Relaxed structures: F-43m CdTe(100) on Cmcm SnSe(010)

4 cells of CdTe(100) on 5 of SnSe(010), with [01-1] along [10-2]; the film is strained by +3.1% and +2.4% in the plane and −4.0% along its normal. The learned potential PET-MAD placed the film on the substrate, for up to three pairs of terminations. DFT then relaxed up to 6 Å on each side of the interface, with the rest of the substrate held and the rest of the film rigid, and the same atoms of each slab alone.

The interface (28 Cd, 40 Se, 40 Sn and 28 Te atoms), relaxed in r2SCAN+rVV10:
136
Lattice="-8.4568 4.2553 0 -4.2284 -8.5105 0 0 0 56" pbc="T T F"
Sn -11.764 -4.422 6.587
Sn -7.536 -4.422 6.587
Sn -3.308 -4.422 6.587
Sn -7.536 -0.167 6.587
Sn -3.308 -0.167 6.587
Se -5.265 -6.454 6.833
Se -9.493 -2.199 6.833
Se -5.265 -2.199 6.833
Se -9.493 2.057 6.833
Se -5.265 2.057 6.833
Se -11.612 -4.332 9.288
Se -7.384 -4.332 9.288
Se -3.156 -4.332 9.288
Se -7.384 -0.076 9.288
Se -3.156 -0.076 9.288
Sn -5.438 -6.571 9.536
Sn -9.666 -2.316 9.536
Sn -5.438 -2.316 9.536
Sn -1.209 -2.316 9.536
Sn -5.438 1.939 9.536
Sn -7.4 -6.383 12.524
Sn -3.171 -6.383 12.524
Sn -7.4 -2.128 12.524
Sn -3.171 -2.128 12.524
Sn -7.4 2.128 12.524
Se -9.514 -4.255 12.77
Se -5.285 -4.255 12.77
Se -9.514 0 12.77
Se -5.285 0 12.77
Se -1.057 0 12.77
Se -7.4 -6.383 15.23
Se -3.171 -6.383 15.23
Se -7.4 -2.128 15.23
Se -3.171 -2.128 15.23
Se -7.4 2.128 15.23
Sn -9.514 -4.255 15.476
Sn -5.285 -4.255 15.476
Sn -9.514 0 15.476
Sn -5.285 0 15.476
Sn -1.057 0 15.476
Sn -11.628 -4.255 18.393
Sn -7.4 -4.255 18.393
Sn -3.171 -4.255 18.393
Sn -7.4 0 18.393
Sn -3.171 0 18.393
Se -5.285 -6.383 18.639
Se -9.514 -2.128 18.639
Se -5.285 -2.128 18.639
Se -1.057 -2.128 18.639
Se -5.286 2.128 18.639
Se -11.628 -4.255 21.099
Se -7.4 -4.255 21.099
Se -3.171 -4.255 21.099
Se -7.4 0 21.099
Se -3.171 0 21.099
Sn -5.285 -6.383 21.345
Sn -9.514 -2.128 21.345
Sn -5.285 -2.128 21.345
Sn -1.057 -2.128 21.345
Sn -5.286 2.128 21.345
Sn -3.173 -5.971 24.246
Sn -7.345 -1.718 24.193
Sn -3.146 -1.699 24.329
Sn -7.377 2.501 24.288
Sn -7.358 -6.003 24.412
Se -1.059 0.146 24.453
Se -9.5 0.162 24.541
Se -5.252 0.166 24.479
Se -9.503 -4.116 24.562
Se -5.272 -4.099 24.609
Se -7.418 -1.975 26.9
Se -3.149 -6.18 26.96
Se -7.366 2.292 27.017
Se -7.365 -6.255 27.185
Sn -9.577 -3.766 27.209
Se -3.139 -1.964 27.156
Sn -9.347 0.279 27.229
Sn -0.997 0.281 27.247
Sn -5.257 0.33 27.295
Sn -5.26 -3.883 27.35
Cd -8.403 -5.001 29.749
Cd -2.187 -2.761 29.886
Te -3.288 -5.148 30.511
Te -7.216 -2.662 30.485
Te -0.913 -0.467 30.547
Te -5.396 1.22 30.543
Cd -9.469 -1.769 32.039
Cd -3.162 0.376 32.121
Cd -5.264 -3.9 32.156
Cd -7.379 2.501 32.171
Te -6.33 -6.028 33.7
Te -10.523 -3.868 33.675
Te -4.192 -1.76 33.692
Te -8.446 0.346 33.673
Cd -4.202 -7.083 35.251
Cd -8.43 -4.956 35.251
Cd -2.087 -2.828 35.251
Cd -6.316 -0.7 35.251
Te -3.144 -4.956 36.818
Te -7.373 -2.828 36.818
Te -1.03 -0.7 36.818
Te -5.259 1.427 36.818
Cd -5.259 -3.892 38.386
Cd -9.487 -1.764 38.386
Cd -3.145 0.364 38.386
Cd -7.373 2.491 38.386
Te -6.316 -6.019 39.953
Te -10.544 -3.892 39.953
Te -4.202 -1.764 39.953
Te -8.43 0.363 39.953
Cd -4.202 -7.083 41.52
Cd -8.43 -4.956 41.52
Cd -2.087 -2.828 41.52
Cd -6.316 -0.7 41.52
Te -3.144 -4.956 43.087
Te -7.373 -2.828 43.087
Te -1.03 -0.7 43.087
Te -5.259 1.427 43.087
Cd -5.259 -3.892 44.654
Cd -9.487 -1.764 44.654
Cd -3.145 0.364 44.654
Cd -7.373 2.491 44.654
Te -6.324 -6.029 46.213
Te -10.54 -3.878 46.214
Te -4.198 -1.75 46.214
Te -8.438 0.354 46.213
Cd -4.206 -7.086 47.806
Cd -8.431 -4.954 47.805
Cd -2.088 -2.827 47.805
Cd -6.32 -0.703 47.806
Te -3.395 -4.832 49.414
Te -7.141 -2.946 49.42
Cd -9.5 -1.763 49.416
Te -0.799 -0.818 49.42
Cd -3.157 0.365 49.416
Te -5.509 1.551 49.414

The strained slab of F-43m CdTe(100) alone (28 Cd and 28 Te atoms), relaxed in r2SCAN+rVV10:
56
Lattice="-8.4568 4.2553 0 -4.2284 -8.5105 0 0 0 32" pbc="T T F"
Te -3.261 -5.189 6.526
Cd -8.424 -4.947 6.532
Cd -2.081 -2.819 6.532
Te -7.244 -2.576 6.527
Te -0.902 -0.449 6.527
Te -5.375 1.194 6.526
Cd -5.254 -3.885 8.148
Cd -9.483 -1.757 8.146
Cd -3.14 0.37 8.146
Cd -7.368 2.498 8.148
Te -6.324 -6.008 9.736
Te -10.524 -3.893 9.736
Te -4.181 -1.765 9.736
Te -8.438 0.375 9.736
Cd -4.196 -7.079 11.303
Cd -8.424 -4.952 11.303
Cd -2.082 -2.824 11.303
Cd -6.31 -0.697 11.303
Te -3.139 -4.952 12.87
Te -7.367 -2.824 12.87
Te -1.025 -0.697 12.87
Te -5.253 1.431 12.87
Cd -5.253 -3.888 14.437
Cd -9.481 -1.76 14.437
Cd -3.139 0.367 14.437
Cd -7.367 2.495 14.437
Te -6.31 -6.016 16.004
Te -10.538 -3.888 16.004
Te -4.196 -1.76 16.004
Te -8.424 0.367 16.004
Cd -4.196 -7.079 17.571
Cd -8.424 -4.952 17.571
Cd -2.082 -2.824 17.571
Cd -6.31 -0.697 17.571
Te -3.139 -4.952 19.138
Te -7.367 -2.824 19.138
Te -1.025 -0.697 19.138
Te -5.253 1.431 19.138
Cd -5.253 -3.888 20.706
Cd -9.481 -1.76 20.706
Cd -3.139 0.367 20.706
Cd -7.367 2.495 20.706
Te -6.318 -6.025 22.264
Te -10.535 -3.874 22.265
Te -4.192 -1.746 22.265
Te -8.432 0.358 22.264
Cd -4.2 -7.082 23.858
Cd -8.425 -4.95 23.857
Cd -2.082 -2.823 23.857
Cd -6.314 -0.699 23.858
Te -3.389 -4.828 25.465
Te -7.135 -2.942 25.472
Cd -9.494 -1.759 25.467
Te -0.793 -0.815 25.472
Cd -3.151 0.369 25.467
Te -5.503 1.555 25.465

The interface (28 Cd, 40 Se, 40 Sn and 28 Te atoms), relaxed in r2SCAN+rVV10:
136
Lattice="-8.4568 4.2553 0 -4.2284 -8.5105 0 0 0 60.48" pbc="T T F"
Sn -11.764 -4.422 7.133
Sn -7.536 -4.422 7.133
Sn -3.308 -4.422 7.133
Sn -7.536 -0.167 7.133
Sn -3.308 -0.167 7.133
Se -5.265 -6.454 7.379
Se -9.493 -2.199 7.379
Se -5.265 -2.199 7.379
Se -9.493 2.057 7.379
Se -5.265 2.057 7.379
Se -11.612 -4.332 9.834
Se -7.384 -4.332 9.834
Se -3.156 -4.332 9.834
Se -7.384 -0.076 9.834
Se -3.156 -0.076 9.834
Sn -5.438 -6.571 10.082
Sn -9.666 -2.316 10.082
Sn -5.438 -2.316 10.082
Sn -1.209 -2.316 10.082
Sn -5.438 1.939 10.082
Sn -7.4 -6.383 13.07
Sn -3.171 -6.383 13.07
Sn -7.4 -2.128 13.07
Sn -3.171 -2.128 13.07
Sn -7.4 2.128 13.07
Se -9.514 -4.255 13.316
Se -5.285 -4.255 13.316
Se -9.514 0 13.316
Se -5.285 0 13.316
Se -1.057 0 13.316
Se -7.4 -6.383 15.776
Se -3.171 -6.383 15.776
Se -7.4 -2.128 15.776
Se -3.171 -2.128 15.776
Se -7.4 2.128 15.776
Sn -9.514 -4.255 16.022
Sn -5.285 -4.255 16.022
Sn -9.514 0 16.022
Sn -5.285 0 16.022
Sn -1.057 0 16.022
Sn -11.628 -4.255 18.939
Sn -7.4 -4.255 18.939
Sn -3.171 -4.255 18.939
Sn -7.4 0 18.939
Sn -3.171 0 18.939
Se -5.285 -6.383 19.185
Se -9.514 -2.128 19.185
Se -5.285 -2.128 19.185
Se -1.057 -2.128 19.185
Se -5.286 2.128 19.185
Se -11.628 -4.255 21.645
Se -7.4 -4.255 21.645
Se -3.171 -4.255 21.645
Se -7.4 0 21.645
Se -3.171 0 21.645
Sn -5.285 -6.383 21.891
Sn -9.514 -2.128 21.891
Sn -5.285 -2.128 21.891
Sn -1.057 -2.128 21.891
Sn -5.286 2.128 21.891
Sn -7.238 -6.741 24.777
Sn -11.462 -2.473 24.836
Sn -7.235 -2.468 24.845
Sn -3.009 -2.485 24.855
Sn -7.235 1.772 24.867
Se -9.344 -0.123 25.03
Se -9.354 -4.362 25.075
Se -5.12 -4.371 25.129
Se -5.119 -0.116 25.077
Se -0.899 -0.115 25.063
Se -7.231 -6.498 27.479
Se -11.449 -2.249 27.554
Se -7.226 -2.243 27.554
Se -2.998 -2.239 27.57
Se -7.233 2.023 27.597
Sn -9.334 -4.574 27.779
Sn -5.112 -4.609 27.825
Sn -9.314 -0.317 27.77
Sn -5.083 -0.328 27.793
Sn -0.881 -0.322 27.772
Te -2.747 0.552 30.74
Te -9.464 -2.202 30.787
Cd -4.438 1.145 32.748
Cd -7.681 -2.572 32.766
Cd -10.841 -1.032 32.776
Cd -1.334 -0.462 32.786
Te -8.18 -4.986 34.235
Te -1.849 -2.887 34.187
Te -6.07 -0.725 34.177
Te -3.971 -7.135 34.268
Cd -6.084 -6.053 35.814
Cd -10.31 -3.969 35.807
Cd -3.98 -1.839 35.794
Cd -8.183 0.324 35.801
Te -5.024 -3.947 37.361
Te -9.252 -1.819 37.361
Te -2.91 0.308 37.361
Te -7.138 2.436 37.361
Cd -2.91 -5.011 38.928
Cd -7.138 -2.883 38.928
Cd -0.796 -0.755 38.928
Cd -5.024 1.372 38.928
Te -3.967 -7.138 40.495
Te -8.195 -5.011 40.495
Te -1.853 -2.883 40.495
Te -6.081 -0.755 40.495
Cd -6.081 -6.074 42.062
Cd -10.31 -3.947 42.062
Cd -3.967 -1.819 42.062
Cd -8.195 0.308 42.062
Te -5.024 -3.947 43.63
Te -9.252 -1.819 43.63
Te -2.91 0.308 43.63
Te -7.138 2.436 43.63
Cd -2.91 -5.011 45.197
Cd -7.138 -2.883 45.197
Cd -0.796 -0.755 45.197
Cd -5.024 1.372 45.197
Te -3.967 -7.138 46.764
Te -8.195 -5.011 46.764
Te -1.853 -2.883 46.764
Te -6.081 -0.755 46.764
Cd -6.06 -6.091 48.321
Cd -10.328 -3.93 48.32
Cd -3.985 -1.803 48.32
Cd -8.174 0.291 48.321
Te -5.029 -3.946 49.895
Te -9.255 -1.816 49.911
Te -2.912 0.311 49.911
Te -7.143 2.437 49.895
Cd -2.63 -4.437 51.34
Cd -7.417 -3.451 51.342
Cd -1.074 -1.324 51.342
Cd -4.744 1.946 51.34
Te -8.216 -4.999 53.388
Te -1.874 -2.871 53.388

The strained slab of F-43m CdTe(100) alone (28 Cd and 28 Te atoms), relaxed in r2SCAN+rVV10:
56
Lattice="-8.4568 4.2553 0 -4.2284 -8.5105 0 0 0 35.84" pbc="T T F"
Te -9.288 -1.875 6.593
Te -2.943 0.257 6.592
Cd -7.685 -2.555 8.624
Cd -10.79 -0.995 8.623
Cd -1.345 -0.432 8.623
Cd -4.446 1.137 8.624
Te -3.961 -7.106 10.076
Te -8.18 -4.978 10.07
Te -1.839 -2.854 10.07
Te -6.074 -0.72 10.076
Cd -6.069 -6.038 11.662
Cd -10.315 -3.951 11.655
Cd -3.973 -1.823 11.655
Cd -8.184 0.345 11.663
Te -5.02 -3.929 13.216
Te -9.248 -1.802 13.216
Te -2.905 0.326 13.216
Te -7.134 2.454 13.216
Cd -2.905 -4.993 14.783
Cd -7.134 -2.866 14.783
Cd -0.791 -0.738 14.783
Cd -5.02 1.39 14.783
Te -3.963 -7.121 16.35
Te -8.191 -4.993 16.35
Te -1.848 -2.866 16.35
Te -6.077 -0.738 16.35
Cd -6.077 -6.057 17.917
Cd -10.305 -3.929 17.917
Cd -3.962 -1.802 17.917
Cd -8.191 0.326 17.917
Te -5.02 -3.929 19.485
Te -9.248 -1.802 19.485
Te -2.905 0.326 19.485
Te -7.134 2.454 19.485
Cd -2.905 -4.993 21.052
Cd -7.134 -2.866 21.052
Cd -0.791 -0.738 21.052
Cd -5.02 1.39 21.052
Te -3.963 -7.121 22.619
Te -8.191 -4.993 22.619
Te -1.848 -2.866 22.619
Te -6.077 -0.738 22.619
Cd -6.055 -6.074 24.176
Cd -10.323 -3.913 24.174
Cd -3.981 -1.785 24.174
Cd -8.169 0.309 24.176
Te -5.024 -3.928 25.75
Te -9.25 -1.799 25.766
Te -2.907 0.329 25.766
Te -7.138 2.455 25.75
Cd -2.625 -4.42 27.195
Cd -7.412 -3.434 27.197
Cd -1.07 -1.306 27.197
Cd -4.739 1.963 27.195
Te -8.212 -4.981 29.243
Te -1.869 -2.854 29.243
